Relaxed point defects in InAl3P4 (P-43m)

Each is one defect in a periodic cell, named by the atoms that it adds and removes. Nearby atoms may have rearranged, and its site needn't be the most stable one. Unless it was free, the lattice is the bulk crystal's, which may come from another functional.

Cu in place of one In atom (Al18CuIn5P24, atomic moments summing to 1.2 μB), loosely relaxed in r2SCAN:
48
Lattice="-5.5803 -5.5803 5.5803 -5.5803 5.5803 5.5803 -5.5803 0 -11.1606" pbc="T T T"
P -7.049 1.468 -7.027
Al -8.393 -2.83 -5.615
In -5.585 -0.004 -5.576
Al -8.381 2.844 -5.593
P -9.802 -4.253 -4.273
P -7.066 -1.478 -4.144
P -9.7 1.48 -4.144
Al -11.177 -2.852 -2.853
Al -11.154 2.871 -2.862
Al -13.945 0.008 -2.79
Al -8.378 0.002 -2.806
Al -5.57 2.787 -2.783
Al -2.769 -0.012 -2.739
P -7.055 -4.136 -1.486
P -9.701 -1.5 -1.502
P -4.153 -1.455 -1.452
P -12.592 1.496 -1.513
P -9.698 4.14 -1.467
P -15.323 -1.296 -1.358
P -7.037 1.444 -1.447
In -11.149 0.004 -0.056
Al -8.369 -2.803 -0.002
In -5.583 0.001 0.045
Al -8.368 2.798 -0.002
P -12.583 -1.449 1.441
P -1.41 -1.287 1.354
P -9.699 1.446 1.445
P -9.686 -4.136 1.481
P -7.035 -1.497 1.495
P -4.149 1.495 1.506
P -7.036 4.144 1.461
Al -13.97 -0.014 2.733
Al -5.565 -2.852 2.849
Al -8.36 0.002 2.802
Al -2.792 0.012 2.784
Al -11.172 2.786 2.775
Al -5.581 2.871 2.854
P -9.675 -1.478 4.135
P -4.122 -1.453 4.119
P -7.038 1.482 4.137
P -6.947 -4.25 4.275
Al -8.349 -2.826 5.608
In -11.149 0 5.566
In -5.579 0.009 5.575
Al -8.354 2.847 5.586
Cu -5.576 5.497 5.568
P -7.035 -1.45 7.034
P -9.688 1.47 7.026

Cu in place of one In atom (Al18CuIn5P24, charge +2, atomic moments summing to 1.1 μB), loosely relaxed in r2SCAN:
48
Lattice="-5.5803 -5.5803 5.5803 -5.5803 5.5803 5.5803 -5.5803 0 -11.1606" pbc="T T T"
P -7.078 1.489 -7.008
Al -8.382 -2.838 -5.63
In -5.612 -0.009 -5.571
Al -8.386 2.865 -5.541
P -9.777 -4.303 -4.225
P -12.61 -1.464 -4.123
P -7.079 -1.498 -4.142
P -9.7 1.478 -4.138
Al -11.193 -2.852 -2.822
Al -13.92 0.04 -2.814
Al -8.372 -0.014 -2.806
Al -2.815 -0.034 -2.803
Al -5.568 2.773 -2.78
Al -11.102 2.878 -2.844
P -7.035 -4.132 -1.47
P -9.69 -1.511 -1.505
P -4.166 -1.439 -1.464
P -7.044 1.442 -1.455
P -12.574 1.505 -1.52
P -15.353 -1.263 -1.359
P -9.698 4.152 -1.441
In -11.13 -0.007 -0.058
Al -8.369 -2.819 -0.002
In -5.604 -0.009 0.047
Al -8.367 2.786 -0.006
P -1.393 -1.261 1.356
P -7.04 4.155 1.433
P -9.705 -4.133 1.463
P -7.042 -1.511 1.499
P -12.568 -1.433 1.455
P -9.686 1.446 1.453
P -4.168 1.503 1.517
Al -5.549 -2.856 2.816
Al -13.922 -0.034 2.794
Al -8.363 -0.018 2.799
Al -2.816 0.044 2.808
Al -11.172 2.771 2.772
Al -5.637 2.878 2.833
P -9.658 -1.501 4.134
P -4.128 -1.471 4.116
P -7.039 1.478 4.131
P -6.974 -4.305 4.229
Al -8.349 2.864 5.533
Cu -5.577 -5.553 5.577
Al -8.356 -2.839 5.627
In -11.122 -0.008 5.558
In -5.578 0.009 5.575
P -9.661 1.487 7.007

Cu in place of one In atom (Al18CuIn5P24, charge +4), loosely relaxed in r2SCAN:
48
Lattice="-5.5803 -5.5803 5.5803 -5.5803 5.5803 5.5803 -5.5803 0 -11.1606" pbc="T T T"
P -7.074 1.483 -7.033
Al -8.356 -2.8 -5.645
In -5.602 -0.011 -5.582
Al -8.352 2.832 -5.532
P -9.729 -4.311 -4.285
P -7.068 -1.478 -4.147
P -12.611 -1.446 -4.112
P -9.684 1.476 -4.129
Al -11.079 2.901 -2.871
Al -11.2 -2.865 -2.847
Al -13.908 0.043 -2.782
Al -8.368 -0.042 -2.792
Al -2.841 -0.049 -2.788
Al -5.55 2.76 -2.769
P -7.04 -4.139 -1.478
P -9.683 -1.539 -1.511
P -4.19 -1.448 -1.455
P -12.552 1.546 -1.527
P -7.061 1.458 -1.454
P -9.691 4.17 -1.455
P -15.332 -1.261 -1.292
In -11.131 -0.022 -0.082
Al -8.37 -2.85 -0.003
Al -8.369 2.81 -0.007
In -5.606 -0.019 0.068
P -1.418 -1.269 1.296
P -12.542 -1.442 1.449
P -7.049 4.177 1.445
P -9.703 -4.138 1.471
P -7.047 -1.538 1.499
P -9.67 1.463 1.458
P -4.188 1.545 1.527
Al -5.546 -2.868 2.837
Al -13.897 -0.055 2.78
Al -8.364 -0.048 2.784
Al -2.825 0.041 2.778
Al -11.194 2.759 2.764
Al -5.665 2.906 2.859
P -9.666 -1.485 4.137
P -4.124 -1.458 4.105
P -7.053 1.474 4.122
P -7.019 -4.307 4.286
Al -8.379 2.826 5.526
Cu -5.582 -5.527 5.576
Al -8.378 -2.797 5.647
In -11.128 -0.01 5.567
In -5.576 0.003 5.573
P -9.666 1.479 7.032

Cu in place of one In atom (Al18CuIn5P24, charge -1, atomic moments summing to 0.6 μB), loosely relaxed in r2SCAN:
48
Lattice="-5.5803 -5.5803 5.5803 -5.5803 5.5803 5.5803 -5.5803 0 -11.1606" pbc="T T T"
P -7.075 1.48 -7.024
Al -8.426 -2.873 -5.576
In -5.615 -0.001 -5.587
Al -8.415 2.878 -5.604
P -9.8 -4.29 -4.215
P -12.607 -1.477 -4.13
P -7.071 -1.486 -4.139
P -9.713 1.488 -4.139
Al -11.15 -2.872 -2.843
Al -5.587 -2.789 -2.791
Al -13.951 -0.015 -2.788
Al -8.382 0.007 -2.812
Al -2.769 0.019 -2.776
Al -11.178 2.878 -2.846
P -7.031 -4.132 -1.455
P -9.703 -1.485 -1.493
P -4.133 -1.442 -1.466
P -7.036 1.445 -1.454
P -12.601 1.483 -1.499
P -9.702 4.137 -1.451
Al -8.37 -2.793 -0.001
In -11.158 0 -0.042
In -5.577 -0.003 0.032
Al -8.368 2.795 -0.002
P -1.372 -1.272 1.364
P -7.033 4.141 1.443
P -9.71 -4.134 1.452
P -7.033 -1.484 1.488
P -12.605 -1.437 1.457
P -9.703 1.446 1.451
P -4.139 1.481 1.492
Al -5.588 -2.875 2.839
Al -11.154 -2.788 2.785
Al -13.97 0.021 2.77
Al -8.356 0.006 2.806
Al -2.786 -0.011 2.782
Al -5.558 2.877 2.837
P -9.667 -1.489 4.132
P -4.129 -1.48 4.123
P -7.025 1.488 4.131
P -6.947 -4.291 4.215
Al -8.314 -2.871 5.572
In -11.121 0.001 5.575
In -5.579 -0.003 5.575
Al -8.321 2.877 5.594
Cu -5.574 5.574 5.573
P -9.662 1.479 7.02
P -9.785 -1.281 9.787

Cu in place of one In atom (Al18CuIn5P24, charge +1, atomic moments summing to 1.7 μB), loosely relaxed in r2SCAN:
48
Lattice="-5.5803 -5.5803 5.5803 -5.5803 5.5803 5.5803 -5.5803 0 -11.1606" pbc="T T T"
P -7.056 1.478 -7.019
Al -8.394 -2.813 -5.624
In -5.591 -0.005 -5.57
Al -8.399 2.828 -5.557
P -9.81 -4.233 -4.244
P -7.067 -1.486 -4.143
P -9.699 1.45 -4.13
Al -11.194 -2.82 -2.825
Al -8.366 -0.014 -2.797
Al -2.772 -0.021 -2.769
Al -11.126 2.831 -2.836
Al -5.576 2.778 -2.789
P -7.053 -4.137 -1.49
P -9.699 -1.498 -1.495
P -4.144 -1.453 -1.463
P -7.037 1.445 -1.452
P -12.603 1.488 -1.5
P -9.707 4.136 -1.459
Al -8.37 -2.812 -0.009
In -11.151 -0.007 -0.05
In -5.588 -0.007 0.028
Cu -0.002 0.001 -0.005
Al -8.372 2.789 -0.009
P -1.365 -1.34 1.344
P -12.595 -1.447 1.444
P -9.704 1.446 1.439
P -7.037 4.141 1.44
P -9.689 -4.134 1.472
P -7.039 -1.495 1.476
P -4.142 1.488 1.489
Al -5.551 -2.82 2.807
Al -13.971 -0.023 2.751
Al -8.375 -0.016 2.78
Al -2.769 0.033 2.768
Al -11.17 2.779 2.77
Al -5.621 2.834 2.819
P -9.673 -1.493 4.122
P -4.109 -1.445 4.096
P -7.045 1.45 4.115
P -6.935 -4.232 4.23
In -11.146 -0.009 5.547
Al -8.345 2.826 5.543
Al -8.347 -2.815 5.611
In -5.581 0.004 5.57
P -7.053 -1.44 7.048
P -9.691 1.475 7.006
Al -8.393 0.034 8.376
P -9.805 -1.335 9.806

Cu in place of one In atom (Al18CuIn5P24, charge +3, atomic moments summing to 0.6 μB), relaxed in r2SCAN:
48
Lattice="-5.5803 -5.5803 5.5803 -5.5803 5.5803 5.5803 -5.5803 0 -11.1606" pbc="T T T"
P -6.396 -0.754 -9.289
Al -8.392 0.22 -8.307
P -7.131 1.574 -6.843
Al -8.074 -2.486 -5.968
In -11.139 0.014 -5.56
In -5.593 0.034 -5.509
Al -8.463 2.967 -5.502
P -7.107 -1.492 -4.126
P -9.691 1.488 -4.139
P -10.447 -4.855 -3.695
Al -8.401 0.014 -2.789
Al -2.746 -0.006 -2.828
Al -5.583 2.781 -2.773
Al -11.334 -2.775 -2.725
Al -10.985 2.812 -2.734
P -12.554 1.461 -1.581
P -7.08 -4.126 -1.502
P -9.734 -1.501 -1.525
P -4.176 -1.414 -1.541
P -7.034 1.424 -1.454
P -9.658 4.074 -1.25
Al -8.401 -2.806 -0.034
In -11.136 -0.004 -0.017
In -5.585 -0.014 0.026
Al -8.3 2.712 0.086
P -7.044 -1.503 1.418
P -4.125 1.518 1.431
P -7.002 4.143 1.446
P -9.691 -4.106 1.484
P -12.599 -1.411 1.485
P -9.692 1.405 1.475
Al -5.578 -2.817 2.721
Al -11.186 2.744 2.733
Al -8.352 -0.065 2.76
Al -5.55 2.879 2.778
Al -13.947 -0.141 2.901
P -4.138 -1.394 4.009
P -6.958 1.419 4.045
P -6.899 -4.225 4.135
P -9.661 -1.497 4.111
Al -8.633 2.514 5.179
Al -8.313 -2.838 5.539
In -11.166 -0.033 5.506
P -7.041 -1.463 6.988
P -9.678 1.486 6.963
Al -8.372 0.015 8.279
P -9.773 -1.247 9.73
Cu -11.19 -0.02 10.983

Sn in place of one P atom (Al18In6P23Sn, charge -1), loosely relaxed in r2SCAN:
48
Lattice="-5.5803 -5.5803 5.5803 -5.5803 5.5803 5.5803 -5.5803 0 -11.1606" pbc="T T T"
P -7.081 1.465 -7.017
Al -8.286 -2.685 -5.689
In -11.148 -0.018 -5.576
In -5.552 0.032 -5.624
Al -8.39 2.785 -5.571
Sn -9.676 -4.097 -4.098
P -6.989 -1.399 -4.141
P -9.705 1.453 -4.129
Al -5.593 -2.783 -2.789
Al -8.371 0.001 -2.795
Al -2.792 -0.01 -2.817
Al -11.149 2.785 -2.816
Al -5.549 2.752 -2.801
Al -11.264 -2.683 -2.709
P -4.119 -1.464 -1.466
P -7.029 1.445 -1.455
P -12.578 1.463 -1.491
P -6.999 -4.134 -1.414
P -9.716 -1.399 -1.411
P -9.694 4.057 -1.413
Al -8.368 -2.778 -0.01
In -11.178 0.034 0.041
In -5.57 -0.014 -0.015
Al -8.373 2.747 0.028
P -9.679 -4.133 1.431
P -7.039 -1.439 1.449
P -4.122 1.461 1.41
P -12.572 -1.514 1.462
P -9.706 1.451 1.499
P -7.032 4.1 1.455
Al -2.783 0.029 2.738
Al -5.596 -2.778 2.789
Al -8.371 -0.006 2.804
Al -5.572 2.76 2.773
Al -13.863 -0.114 2.881
P -7.072 -4.129 4.079
P -9.705 -1.462 4.122
P -4.12 -1.399 4.055
P -7.032 1.445 4.129
P -4.13 4.08 4.083
In -5.632 5.522 5.51
Al -8.36 -2.785 5.563
In -11.142 -0.011 5.608
Al -8.385 2.769 5.583
P -7.095 -1.398 7.034
P -7.067 4.09 7.019
P -9.725 1.466 7.051
Al -8.402 0.03 8.385

Sn in place of one P atom (Al18In6P23Sn, charge +1), relaxed in r2SCAN:
48
Lattice="-5.5803 -5.5803 5.5803 -5.5803 5.5803 5.5803 -5.5803 0 -11.1606" pbc="T T T"
P -7.085 -1.48 -9.64
P -7.109 1.453 -6.995
Al -8.249 -2.639 -5.76
In -5.524 0.046 -5.618
Al -8.382 2.776 -5.536
P -6.991 -1.397 -4.162
P -9.714 1.454 -4.13
Sn -9.579 -4.003 -4.021
Al -5.584 -2.782 -2.823
Al -8.368 0.002 -2.818
Al -2.796 -0.009 -2.806
Al -5.545 2.74 -2.789
Al -11.12 2.773 -2.79
Al -11.423 -2.683 -2.742
P -7.053 -4.121 -1.491
P -9.725 -1.474 -1.509
P -4.132 -1.45 -1.465
P -7.038 1.441 -1.46
P -12.577 1.461 -1.51
P -15.248 -1.425 -1.436
P -9.69 4.047 -1.395
Al -8.379 -2.783 -0.029
In -11.165 0.008 -0.006
In -5.584 0.003 -0.006
Al -8.356 2.741 0.041
P -9.662 -4.119 1.442
P -12.533 -1.538 1.432
P -7.065 -1.432 1.432
P -4.145 1.493 1.435
P -9.713 1.434 1.467
P -7.031 4.134 1.457
Al -5.605 -2.74 2.758
Al -8.378 0.008 2.795
Al -2.834 0.063 2.769
Al -5.593 2.804 2.794
Al -13.846 -0.232 2.86
P -7.069 -4.056 4.118
P -9.722 -1.442 4.104
P -4.152 -1.389 4.055
P -7.039 1.47 4.133
In -5.848 5.38 5.405
Al -8.425 -2.737 5.583
In -11.172 0.002 5.563
In -5.583 0.007 5.579
Al -8.404 2.782 5.573
P -7.145 -1.356 7.01
P -9.769 1.487 7.026
Al -8.416 0.088 8.356

Sn in place of one P atom (Al18In6P23Sn, charge +3, atomic moments summing to 1 μB), relaxed in r2SCAN:
48
Lattice="-5.5803 -5.5803 5.5803 -5.5803 5.5803 5.5803 -5.5803 0 -11.1606" pbc="T T T"
P -7.055 -1.466 -9.66
P -7.094 1.413 -7
Al -8.144 -2.542 -5.884
In -5.52 0.044 -5.598
Al -8.4 2.756 -5.557
P -7.019 -1.438 -4.127
P -9.714 1.438 -4.138
Sn -9.333 -3.833 -3.742
Al -8.368 0.035 -2.805
Al -2.783 -0.027 -2.788
Al -5.534 2.725 -2.773
Al -11.134 2.757 -2.827
Al -11.487 -2.547 -2.579
P -7.099 -4.104 -1.53
P -15.236 -1.454 -1.465
P -9.696 -1.457 -1.476
P -4.127 -1.458 -1.461
P -12.59 1.424 -1.522
P -7.031 1.442 -1.455
P -9.738 4.019 -1.382
Al -8.389 -2.795 0.022
In -11.173 0.039 0.025
In -5.582 -0.014 -0.008
Al -8.34 2.728 0.048
P -12.529 -1.561 1.405
P -7.053 -1.452 1.431
P -4.146 1.473 1.43
P -9.669 -4.148 1.466
P -9.69 1.421 1.471
P -7.037 4.128 1.454
Al -5.606 -2.774 2.747
Al -2.832 0.042 2.74
Al -8.357 -0.017 2.798
Al -11.116 2.786 2.761
Al -5.59 2.784 2.778
Al -13.711 -0.406 3.013
P -7.05 -4.073 4.118
P -9.71 -1.458 4.098
P -4.171 -1.405 4.058
P -7.04 1.464 4.116
In -5.798 5.371 5.369
Al -8.421 -2.777 5.577
In -11.146 -0.044 5.579
In -5.591 0.025 5.563
Al -8.382 2.784 5.555
P -7.112 -1.387 6.988
P -9.756 1.49 6.999
Al -8.435 0.054 8.321

Sn in place of one P atom (Al18In6P23Sn, atomic moments summing to 0.6 μB), relaxed in r2SCAN:
48
Lattice="-5.5803 -5.5803 5.5803 -5.5803 5.5803 5.5803 -5.5803 0 -11.1606" pbc="T T T"
P -7.104 1.46 -7.007
Al -8.279 -2.663 -5.743
In -5.549 0.037 -5.619
Al -8.391 2.786 -5.556
P -7.007 -1.405 -4.157
Sn -9.649 -4.068 -4.088
P -9.714 1.456 -4.134
Al -5.597 -2.781 -2.807
Al -8.375 0.004 -2.809
Al -2.797 -0.006 -2.813
Al -11.139 2.783 -2.807
Al -5.555 2.751 -2.799
Al -11.354 -2.684 -2.727
P -15.271 -1.453 -1.467
P -4.128 -1.455 -1.471
P -9.728 -1.435 -1.467
P -7.037 1.445 -1.458
P -12.577 1.462 -1.505
P -7.028 -4.126 -1.449
P -9.701 4.058 -1.407
Al -8.382 -2.779 -0.024
In -11.171 0.021 0.013
In -5.58 -0.004 -0.013
Al -8.369 2.751 0.029
P -9.679 -4.125 1.435
P -12.559 -1.519 1.443
P -7.061 -1.431 1.435
P -4.143 1.485 1.421
P -1.498 -1.473 1.48
P -9.714 1.45 1.478
P -7.035 4.119 1.455
Al -5.608 -2.754 2.766
Al -8.384 0.004 2.795
Al -2.819 0.052 2.752
Al -5.587 2.792 2.788
Al -13.857 -0.169 2.872
P -7.078 -4.084 4.094
P -9.724 -1.448 4.111
P -4.149 -1.387 4.05
P -7.046 1.462 4.124
In -5.738 5.474 5.465
Al -8.403 -2.756 5.569
In -11.161 0.002 5.587
In -5.586 0.002 5.578
Al -8.394 2.786 5.575
P -7.125 -1.378 7.017
P -9.747 1.483 7.036
Al -8.41 0.063 8.365

Sn in place of one P atom (Al18In6P23Sn, charge +2, atomic moments summing to 0.5 μB), relaxed in r2SCAN:
48
Lattice="-5.5803 -5.5803 5.5803 -5.5803 5.5803 5.5803 -5.5803 0 -11.1606" pbc="T T T"
P -7.082 -1.462 -9.645
P -7.152 1.427 -6.966
Al -8.157 -2.65 -5.809
In -5.536 0.055 -5.609
Al -8.416 2.783 -5.537
P -6.996 -1.414 -4.155
P -9.719 1.444 -4.135
Sn -9.558 -3.92 -3.956
Al -8.372 0.009 -2.823
Al -2.802 -0.007 -2.81
Al -5.552 2.742 -2.788
Al -11.118 2.782 -2.826
Al -11.481 -2.683 -2.66
P -7.051 -4.091 -1.494
P -9.716 -1.486 -1.52
P -4.125 -1.444 -1.463
P -12.547 1.436 -1.547
P -7.044 1.445 -1.467
P -15.26 -1.414 -1.439
P -9.71 4.081 -1.424
Al -8.387 -2.776 -0.009
In -11.145 0.016 -0.015
In -5.59 0.005 -0.011
Al -8.353 2.754 0.024
P -9.676 -4.119 1.443
P -12.535 -1.528 1.405
P -7.064 -1.429 1.432
P -4.155 1.482 1.444
P -9.705 1.443 1.452
P -7.041 4.135 1.453
Al -5.614 -2.753 2.752
Al -8.376 0.011 2.791
Al -2.857 0.039 2.778
Al -11.135 2.809 2.754
Al -5.601 2.802 2.792
Al -13.722 -0.273 2.948
P -7.086 -4.051 4.106
P -9.729 -1.441 4.098
P -4.161 -1.438 4.09
P -7.042 1.467 4.129
In -5.861 5.398 5.382
Al -8.442 -2.751 5.581
In -11.161 -0.013 5.577
In -5.595 0.005 5.578
Al -8.394 2.788 5.565
P -7.137 -1.387 7.006
P -9.76 1.496 7.018
Al -8.422 0.071 8.337

Fe in place of one Al atom (Al17FeIn6P24, charge -1, atomic moments summing to 3.5 μB), loosely relaxed in r2SCAN:
48
Lattice="-5.5803 -5.5803 5.5803 -5.5803 5.5803 5.5803 -5.5803 0 -11.1606" pbc="T T T"
Al -8.378 0.006 -8.34
P -7.05 1.478 -7.061
P -9.712 -1.468 -7.024
Al -8.369 -2.813 -5.568
In -5.598 0.025 -5.619
Al -8.374 2.766 -5.59
In -11.142 -5.556 -5.547
In -11.181 -0.038 -5.543
P -9.697 -4.101 -4.099
P -12.634 -1.48 -4.095
P -7.024 -1.445 -4.137
P -9.712 1.449 -4.118
Fe -11.163 -2.793 -2.789
Al -8.372 -0.009 -2.778
Al -2.792 0.008 -2.789
Al -11.163 2.789 -2.79
P -7.027 -4.129 -1.457
P -9.687 -1.484 -1.486
P -4.124 -1.457 -1.459
P -12.614 1.45 -1.461
P -7.03 1.463 -1.458
P -9.697 4.13 -1.465
Al -8.368 -2.771 -0.014
In -11.141 -0.038 -0.043
In -5.583 0 -0.001
Al -8.374 2.794 -0.004
P -9.699 -4.126 1.442
P -12.611 -1.465 1.441
P -9.711 1.448 1.442
P -7.035 -1.45 1.464
P -1.464 -1.447 1.464
P -4.138 1.452 1.46
P -7.038 4.128 1.458
Al -11.157 -2.791 2.776
Al -5.59 -2.791 2.805
Al -13.946 0.007 2.759
Al -8.373 0.009 2.791
Al -11.164 2.79 2.779
Al -5.583 2.791 2.802
P -7.045 -4.126 4.141
P -9.708 -1.455 4.115
P -7.035 1.449 4.14
P -4.137 4.131 4.136
Al -8.375 -2.771 5.597
In -11.157 0 5.577
Al -8.37 2.793 5.588
P -9.715 1.463 7.042
Al -8.371 -0.009 8.359

Fe in place of one Al atom (Al17FeIn6P24, charge +1, atomic moments summing to 3.5 μB), loosely relaxed in r2SCAN:
48
Lattice="-5.5803 -5.5803 5.5803 -5.5803 5.5803 5.5803 -5.5803 0 -11.1606" pbc="T T T"
P -7.038 -1.437 -9.692
P -7.045 1.569 -7.06
P -9.677 -1.444 -7.048
Al -8.324 -2.77 -5.619
In -11.155 -0.056 -5.565
In -5.543 0.053 -5.609
Al -8.419 2.818 -5.539
P -7.006 -1.435 -4.164
P -9.705 -4.016 -4.098
P -12.629 -1.557 -4.087
P -9.726 1.427 -4.116
Fe -11.163 -2.793 -2.789
Al -13.963 -0.026 -2.758
Al -8.363 -0.026 -2.82
Al -2.791 -0.009 -2.791
Al -11.162 2.796 -2.791
Al -5.607 2.788 -2.784
P -9.7 -1.557 -1.488
P -4.115 -1.465 -1.457
P -12.598 1.429 -1.465
P -7.058 1.432 -1.462
P -9.703 4.141 -1.471
P -7.005 -4.109 -1.45
Al -8.332 -2.814 0.031
In -11.163 -0.049 -0.018
In -5.586 -0.014 -0.012
Al -8.372 2.79 -0.011
P -9.694 1.426 1.428
P -4.161 1.469 1.45
P -9.704 -4.108 1.472
P -7.025 -1.455 1.463
P -12.643 -1.437 1.468
P -7.043 4.118 1.456
Al -5.56 -2.791 2.783
Al -13.942 0.043 2.82
Al -8.373 -0.014 2.791
Al -2.8 0.042 2.757
Al -11.137 2.788 2.766
Al -5.61 2.784 2.816
P -7.04 -4.109 4.11
P -9.718 -1.461 4.116
P -7.05 1.421 4.159
P -4.161 4.14 4.161
In -5.616 -5.53 5.602
Al -8.412 -2.816 5.55
In -11.154 -0.011 5.587
Al -8.372 2.788 5.594
P -9.687 1.433 7.046

Fe in place of one Al atom (Al17FeIn6P24, charge +3, atomic moments summing to 2.2 μB), loosely relaxed in r2SCAN:
48
Lattice="-5.5803 -5.5803 5.5803 -5.5803 5.5803 5.5803 -5.5803 0 -11.1606" pbc="T T T"
P -7.034 1.568 -7.14
Al -8.337 -2.731 -5.604
In -11.141 -0.028 -5.565
In -5.512 0.036 -5.619
Al -8.405 2.849 -5.558
P -7.012 -1.421 -4.162
P -9.715 1.454 -4.134
P -9.719 -4.004 -4.005
P -12.622 -1.56 -4.01
Al -8.333 0.031 -2.856
Fe -11.166 -2.781 -2.784
Al -2.792 -0.014 -2.793
Al -11.164 2.801 -2.792
Al -5.582 2.788 -2.781
Al -13.988 0.028 -2.726
P -9.699 -1.565 -1.571
P -7.006 -4.111 -1.468
P -4.113 -1.468 -1.463
P -7.046 1.451 -1.464
P -9.694 4.121 -1.469
P -15.315 -1.421 -1.418
P -12.611 1.457 -1.446
Al -8.326 -2.844 0.025
In -11.182 -0.028 -0.018
In -5.59 -0.029 -0.026
In -0.07 0.037 0.031
Al -8.361 2.78 0.004
P -7.038 -1.459 1.449
P -9.685 1.412 1.423
P -9.704 -4.111 1.461
P -12.62 -1.453 1.456
P -1.47 -1.454 1.467
P -4.158 1.467 1.466
P -7.044 4.115 1.464
Al -2.825 -0.009 2.74
Al -5.582 -2.794 2.78
Al -13.917 -0.01 2.843
Al -8.371 -0.027 2.79
Al -11.133 2.786 2.75
Al -5.612 2.786 2.829
P -7.044 -4.11 4.119
P -9.703 -1.461 4.129
P -4.127 -1.454 4.128
P -7.056 1.41 4.158
Al -8.415 -2.84 5.558
In -11.151 -0.026 5.6
Al -8.38 2.774 5.58
P -9.701 1.447 7.045

Fe in place of one Al atom (Al17FeIn6P24, charge -3, atomic moments summing to 2.5 μB), relaxed in r2SCAN:
48
Lattice="-5.5803 -5.5803 5.5803 -5.5803 5.5803 5.5803 -5.5803 0 -11.1606" pbc="T T T"
P -7.047 -1.432 -9.69
Al -8.373 0.027 -8.309
P -7.022 1.492 -7.077
P -9.703 -1.474 -7.006
Al -8.376 -2.855 -5.551
In -5.63 0.024 -5.622
Al -8.374 2.722 -5.614
In -11.108 -5.545 -5.541
In -11.201 -0.038 -5.532
P -9.717 -4.088 -4.077
P -12.614 -1.492 -4.08
P -7.035 -1.464 -4.122
P -9.71 1.439 -4.106
Fe -11.167 -2.788 -2.793
Al -5.591 -2.783 -2.788
Al -8.378 -0.026 -2.752
Al -2.793 0.003 -2.792
Al -11.168 2.779 -2.793
P -9.712 -1.497 -1.505
P -12.612 1.438 -1.467
P -7.025 1.482 -1.465
P -9.699 4.141 -1.476
P -7.04 -4.126 -1.449
P -4.126 -1.453 -1.449
Al -8.388 -2.74 -0.028
In -11.119 -0.052 -0.047
In -5.597 -0.006 0.006
Al -8.38 2.811 -0.012
P -9.694 -4.13 1.434
P -12.626 -1.477 1.422
P -4.125 1.45 1.449
P -7.042 -1.461 1.48
P -9.714 1.468 1.451
P -7.032 4.131 1.453
Al -13.949 0.018 2.733
Al -11.157 -2.777 2.753
Al -5.59 -2.787 2.831
Al -8.375 0.016 2.788
Al -5.57 2.786 2.791
P -7.054 -4.134 4.148
P -9.702 -1.463 4.103
P -7.03 1.463 4.127
P -4.129 4.118 4.118
Al -8.353 -2.749 5.612
In -11.146 -0.004 5.57
Al -8.358 2.798 5.596
P -9.72 1.481 7.047
Al -8.36 -0.016 8.334

Fe in place of one Al atom (Al17FeIn6P24, charge -2, atomic moments summing to 2.6 μB), loosely relaxed in r2SCAN:
48
Lattice="-5.5803 -5.5803 5.5803 -5.5803 5.5803 5.5803 -5.5803 0 -11.1606" pbc="T T T"
P -7.035 -1.441 -9.7
Al -8.356 0.018 -8.321
P -7.015 1.504 -7.087
P -9.706 -1.463 -7.02
Al -8.386 -2.836 -5.553
In -5.642 0.027 -5.623
Al -8.357 2.745 -5.607
In -11.099 -5.553 -5.541
In -11.204 -0.049 -5.534
P -9.729 -4.076 -4.073
P -12.595 -1.51 -4.07
P -7.038 -1.455 -4.123
P -9.713 1.446 -4.123
Fe -11.163 -2.794 -2.791
Al -5.596 -2.789 -2.794
Al -8.399 -0.026 -2.761
Al -2.792 0.018 -2.788
Al -11.163 2.783 -2.791
P -7.04 -4.129 -1.453
P -9.726 -1.514 -1.511
P -4.128 -1.453 -1.458
P -12.612 1.446 -1.458
P -7.037 1.463 -1.457
P -9.707 4.135 -1.46
In -11.117 -0.049 -0.052
Al -8.396 -2.757 -0.025
In -5.585 0.006 0.005
Al -8.381 2.801 -0.005
P -9.71 -4.131 1.441
P -12.616 -1.46 1.438
P -7.038 -1.455 1.465
P -9.716 1.461 1.453
P -4.125 1.451 1.456
P -7.036 4.131 1.458
Al -13.968 0.017 2.741
Al -11.164 -2.787 2.771
Al -5.581 -2.788 2.81
Al -8.371 0.016 2.789
Al -5.573 2.79 2.794
P -7.035 -4.129 4.142
P -9.703 -1.456 4.115
P -7.031 1.461 4.13
P -4.126 4.12 4.12
Al -8.347 -2.756 5.609
In -11.157 0.006 5.572
Al -8.363 2.802 5.589
P -9.708 1.462 7.038
Al -8.345 -0.027 8.341

Fe in place of one Al atom (Al17FeIn6P24, atomic moments summing to 4.2 μB), relaxed in r2SCAN:
48
Lattice="-5.5803 -5.5803 5.5803 -5.5803 5.5803 5.5803 -5.5803 0 -11.1606" pbc="T T T"
In -5.59 0.008 -11.147
P -7.034 1.476 -7.054
Al -8.368 -2.788 -5.578
In -11.165 -0.017 -5.568
In -5.572 0.01 -5.598
Al -8.375 2.792 -5.58
P -9.713 -4.104 -4.105
P -12.619 -1.476 -4.101
P -7.028 -1.445 -4.135
P -9.709 1.452 -4.126
Fe -11.163 -2.793 -2.789
Al -8.368 0 -2.796
Al -2.792 0.003 -2.79
Al -11.163 2.79 -2.79
Al -5.581 2.789 -2.79
P -7.025 -4.126 -1.456
P -9.704 -1.478 -1.48
P -4.122 -1.458 -1.46
P -12.618 1.454 -1.454
P -7.037 1.453 -1.456
P -9.698 4.123 -1.462
Al -8.365 -2.793 -0.005
In -11.158 -0.015 -0.017
In -5.582 -0.005 -0.005
Al -8.369 2.79 0
P -9.703 1.446 1.446
P -9.705 -4.121 1.452
P -12.615 -1.455 1.453
P -7.038 -1.453 1.454
P -1.464 -1.455 1.462
P -4.139 1.454 1.459
P -7.039 4.126 1.459
Al -5.585 -2.79 2.791
Al -13.947 0.005 2.789
Al -8.372 -0.001 2.791
Al -2.796 0.005 2.792
Al -11.157 2.789 2.78
Al -5.589 2.789 2.801
P -7.041 -4.121 4.129
P -9.704 -1.457 4.124
P -4.127 -1.459 4.127
P -7.042 1.447 4.136
P -4.135 4.131 4.135
Al -8.379 -2.793 5.587
In -11.158 -0.005 5.581
Al -8.375 2.789 5.583
P -9.708 1.454 7.04
Al -8.376 -0.001 8.377
